Relaxed surfaces of Nb6RhPd (Pm-3)

Miller indices refer to the conventional cell with roughly a = 5.2 Å. A slab's termination, or an adsorbate's site, needn't be the most stable one. Unless it was free, the lattice is the bulk crystal's, which may come from another functional.

A (100) slab (12 Nb, 2 Pd and 2 Rh atoms), relaxed in r2SCAN with the first 11 atoms held:
16
Lattice="5.1603 0 0 0 5.1603 0 0 0 23.8012" pbc="T T F"
Nb 1.232 0 6.282
Nb 3.928 0 6.282
Pd 2.58 2.58 6.256
Nb 0 2.58 7.244
Rh 0 0 8.72
Nb 2.58 1.281 8.72
Nb 2.58 3.879 8.72
Nb 0 2.58 10.001
Nb 1.281 0 11.3
Nb 3.879 0 11.3
Pd 2.58 2.58 11.3
Nb 0 2.58 12.59
Nb 2.58 1.319 13.844
Nb 2.58 3.842 13.844
Rh 0 0 13.925
Nb 0 2.58 15.024

A (100) slab (12 Nb, 2 Pd and 2 Rh atoms), relaxed in r2SCAN with the first 9 atoms held:
16
Lattice="5.1603 0 0 0 5.1603 0 0 0 23.8012" pbc="T T F"
Nb 0 2.58 6.273
Rh 0 0 7.374
Nb 2.58 1.318 7.458
Nb 2.58 3.842 7.458
Nb 0 2.58 8.702
Nb 1.281 0 10.001
Nb 3.879 0 10.001
Pd 2.58 2.58 10.001
Nb 0 2.58 11.3
Rh 0 0 12.518
Nb 2.58 1.275 12.553
Nb 2.58 3.885 12.553
Nb 0 2.58 14.04
Nb 1.228 0 14.981
Nb 3.933 0 14.981
Pd 2.58 2.58 15.023

A (100) slab with CO added as an adsorbate (1 C, 12 Nb, 1 O, 2 Pd and 2 Rh atoms), relaxed in r2SCAN with the first 11 atoms held:
18
Lattice="5.1603 0 0 0 5.1603 0 0 0 23.8012" pbc="T T F"
Nb 1.232 0 6.282
Nb 3.928 0 6.282
Pd 2.58 2.58 6.256
Nb 0 2.58 7.244
Rh 0 0 8.72
Nb 2.58 1.281 8.72
Nb 2.58 3.879 8.72
Nb 0 2.58 10.001
Nb 1.281 0 11.3
Nb 3.879 0 11.3
Pd 2.58 2.58 11.3
Nb 5.15 2.581 12.556
Rh 5.152 0.003 13.714
Nb 2.556 1.297 13.911
Nb 2.556 3.865 13.91
Nb 0.078 2.582 15.142
C 1.946 2.581 15.707
O 3.261 2.582 15.793

A (100) slab with CO added as an adsorbate (1 C, 12 Nb, 1 O, 2 Pd and 2 Rh atoms), relaxed in r2SCAN with the first 11 atoms held:
18
Lattice="5.1603 0 0 0 5.1603 0 0 0 23.8012" pbc="T T F"
Nb 1.232 0 6.282
Nb 3.928 0 6.282
Pd 2.58 2.58 6.256
Nb 0 2.58 7.244
Rh 0 0 8.72
Nb 2.58 1.281 8.72
Nb 2.58 3.879 8.72
Nb 0 2.58 10.001
Nb 1.281 0 11.3
Nb 3.879 0 11.3
Pd 2.58 2.58 11.3
Nb 0.078 2.608 12.651
Rh 5.058 0.156 13.743
Nb 2.62 3.893 13.786
Nb 2.651 1.301 14.094
Nb 0.483 2.976 15.188
C 1.243 5.025 15.283
O 1.461 1.082 15.874
